Relaxed structures: Sr(111) on TaN-ended Ta2N(−12−11) (ε-Fe2N structure)

The metal film is strained to fit the substrate, and the learned potential PET-MAD placed it. DFT then relaxed the substrate's upper half and the film's two nearest planes, with the rest of the film rigid.

The strained film alone (28 Sr atoms), relaxed in r2SCAN+rVV10:
28
Lattice="7.2167 0 0 -2.8489 14.1494 0 0 0 32.5908" pbc="T T F"
Sr 3.091 1.243 16.541
Sr -0.409 3.264 16.535
Sr -0.197 7.304 16.521
Sr 3.523 9.329 16.485
Sr 0.023 11.347 16.511
Sr 3.734 13.371 16.523
Sr 3.311 5.289 16.555
Sr 1.283 0.119 20.017
Sr 5.005 2.139 20.016
Sr 1.511 4.161 20.022
Sr 5.233 6.181 20.024
Sr 1.735 8.205 20.005
Sr -1.776 10.226 19.988
Sr 1.932 12.247 20.014
Sr 3.529 0.408 23.565
Sr 0.029 2.43 23.565
Sr 3.746 4.451 23.565
Sr 0.246 6.472 23.565
Sr 3.963 8.494 23.565
Sr 0.463 10.515 23.565
Sr 4.18 12.536 23.565
Sr 5.935 0.408 27.067
Sr 2.435 2.43 27.067
Sr 6.152 4.451 27.067
Sr 2.652 6.473 27.067
Sr -0.848 8.494 27.067
Sr 2.869 10.515 27.067
Sr -0.631 12.537 27.067

The substrate's slab alone (24 N and 48 Ta atoms), relaxed in r2SCAN+rVV10:
72
Lattice="7.2167 0 0 -2.8489 14.1494 0 0 0 32.5908" pbc="T T F"
N 6.69 0.43 5.5
N 5.266 7.505 5.5
N -0.261 4.167 6.297
Ta -0.525 6.339 6.347
N 1.656 6.509 6.298
N -1.685 11.241 6.297
Ta -1.95 13.413 6.347
N 0.232 13.583 6.298
Ta 2.795 1.505 6.499
Ta 4.869 4.039 6.504
Ta 1.37 8.58 6.499
Ta 3.445 11.113 6.504
Ta -0.062 2.023 6.606
Ta 3.796 6.739 6.606
Ta -1.487 9.098 6.606
Ta 2.372 13.814 6.606
Ta 1.805 4.431 6.736
Ta 0.38 11.505 6.736
N 3.317 3.191 7.623
N 1.892 10.266 7.623
Ta 4.836 1.95 8.574
Ta -0.414 4.303 8.619
Ta 1.492 6.631 8.619
Ta 3.411 9.024 8.574
Ta -1.838 11.378 8.619
Ta 0.067 13.706 8.619
N -0.253 2.177 8.788
N 3.608 6.893 8.788
N -1.678 9.251 8.788
N 2.184 13.968 8.788
Ta 7.17 0.038 8.975
Ta 1.884 2.397 8.974
Ta 3.814 4.754 8.974
Ta 5.746 7.113 8.975
Ta 0.46 9.472 8.974
Ta 2.39 11.829 8.974
N 0.001 5.907 9.959
N -1.424 12.982 9.959
Ta -0.457 2.344 10.932
Ta 1.467 4.707 10.914
Ta 3.403 7.059 10.931
Ta -1.881 9.418 10.932
Ta 0.042 11.781 10.914
Ta 1.978 14.133 10.931
N 1.685 2.59 11.16
N 3.584 4.91 11.16
N 0.261 9.665 11.16
N 2.16 11.985 11.16
Ta 1.853 0.436 11.288
Ta 3.825 2.776 11.314
Ta 5.729 5.171 11.288
Ta 0.428 7.511 11.288
Ta 2.401 9.85 11.314
Ta 4.305 12.246 11.288
N 5.332 1.541 12.314
N 3.908 8.616 12.314
Ta 6.848 0.3 13.179
Ta 1.475 2.693 13.248
Ta 3.443 5.096 13.248
Ta 5.424 7.375 13.179
Ta 0.051 9.767 13.248
Ta 2.018 12.171 13.248
Ta 3.791 0.716 13.467
Ta 5.837 3.216 13.465
Ta 0.529 5.474 13.455
Ta 2.366 7.79 13.467
Ta 4.413 10.291 13.465
Ta -0.896 12.549 13.455
N 1.712 0.566 13.632
N 5.575 5.284 13.633
N 0.287 7.64 13.632
N 4.15 12.359 13.633

The strained film alone (28 Sr atoms), relaxed in r2SCAN+rVV10:
28
Lattice="7.2167 0 0 -2.8489 14.1494 0 0 0 32.5908" pbc="T T F"
Sr 2.621 1.613 15.68
Sr 6.338 3.634 15.68
Sr 2.838 5.656 15.68
Sr -0.662 7.678 15.68
Sr 3.055 9.698 15.68
Sr -0.445 11.72 15.68
Sr 3.272 13.742 15.68
Sr 4.943 1.768 19.152
Sr 1.443 3.789 19.153
Sr 5.16 5.81 19.153
Sr 1.66 7.832 19.153
Sr -1.84 9.853 19.153
Sr 1.877 11.874 19.153
Sr -1.623 13.896 19.153
Sr 0.111 1.796 22.669
Sr 3.828 3.817 22.669
Sr 0.328 5.839 22.669
Sr 4.045 7.86 22.669
Sr 0.545 9.881 22.669
Sr 4.262 11.903 22.669
Sr 0.762 13.924 22.669
Sr 2.517 1.796 26.172
Sr 6.234 3.817 26.172
Sr 2.734 5.839 26.172
Sr -0.766 7.86 26.172
Sr 2.951 9.881 26.172
Sr -0.549 11.903 26.172
Sr 3.168 13.924 26.172
